Relaxed surfaces of S2Cu3 (R-3m)

Miller indices refer to the conventional cell with roughly a = 3.8 Å, c = 37.0 Å. A slab's termination, or an adsorbate's site, needn't be the most stable one. Unless it was free, the lattice is the bulk crystal's, which may come from another functional.

A (0001) slab (6 Cu and 4 S atoms), relaxed in RPBE:
10
Lattice="3.8786 0 0 -1.9393 3.359 0 0 0 24.8712" pbc="T T F"
Cu 0 0 7.445
S 0 2.239 7.494
Cu 0 2.239 9.751
S 1.939 1.12 10.817
Cu 0 0 11.661
Cu 1.939 1.12 13.21
S 0 0 14.055
Cu 0 2.239 15.12
Cu 1.939 1.12 17.426
S 0 2.239 17.377

A (0001) slab with H added as an adsorbate (18 Cu, 1 H and 12 S atoms), relaxed in RPBE with the first 15 atoms held:
31
Lattice="0 6.7179 0 -5.8179 3.359 0 0 0 24.8712" pbc="T T F"
Cu 0 0 6.195
S -3.879 2.239 6.244
S 0 2.239 6.244
Cu -1.939 3.359 6.195
S -1.939 5.598 6.244
Cu -3.879 6.718 6.195
Cu -3.879 2.239 8.501
Cu 0 2.239 8.501
Cu -1.939 5.598 8.501
S -1.939 1.12 9.567
S -3.879 4.479 9.567
S 0 4.479 9.567
Cu 0 0 10.411
Cu -1.939 3.359 10.411
Cu -3.879 6.718 10.411
Cu -3.802 4.435 11.887
Cu -5.769 7.843 11.955
Cu -1.919 7.792 11.955
S -0.051 0.029 12.829
S -1.977 3.381 12.824
S -3.929 6.748 12.829
Cu -4.661 4.93 14.154
Cu -1.134 5.173 14.168
Cu -3.107 8.473 14.168
Cu -2.668 3.78 15.638
S -5.235 5.262 16.301
S -1.254 5.25 16.428
Cu -1.327 7.448 16.388
Cu -5.174 7.503 16.388
S -3.234 8.538 16.428
H -4.279 4.71 17.107

A (0001) slab (18 Cu and 12 S atoms), relaxed in RPBE with the first 15 atoms held:
30
Lattice="0 6.7179 0 -5.8179 3.359 0 0 0 24.8712" pbc="T T F"
Cu 0 0 6.195
S -3.879 2.239 6.244
S 0 2.239 6.244
Cu -1.939 3.359 6.195
S -1.939 5.598 6.244
Cu -3.879 6.718 6.195
Cu -3.879 2.239 8.501
Cu 0 2.239 8.501
Cu -1.939 5.598 8.501
S -1.939 1.12 9.567
S -3.879 4.479 9.567
S 0 4.479 9.567
Cu 0 0 10.411
Cu -1.939 3.359 10.411
Cu -3.879 6.718 10.411
Cu -3.84 4.456 11.927
Cu -5.773 7.815 11.93
Cu -1.898 7.81 11.93
S -1.987 3.387 12.808
S -3.924 6.746 12.814
S -0.047 6.743 12.814
Cu -2.932 1.705 14.163
Cu -4.867 5.049 14.164
Cu -1.003 5.046 14.163
Cu -1.098 0.636 16.322
Cu -3.036 3.992 16.345
Cu -4.978 7.351 16.322
S -4.978 5.114 16.38
S -1.1 5.115 16.38
S -3.041 8.472 16.38
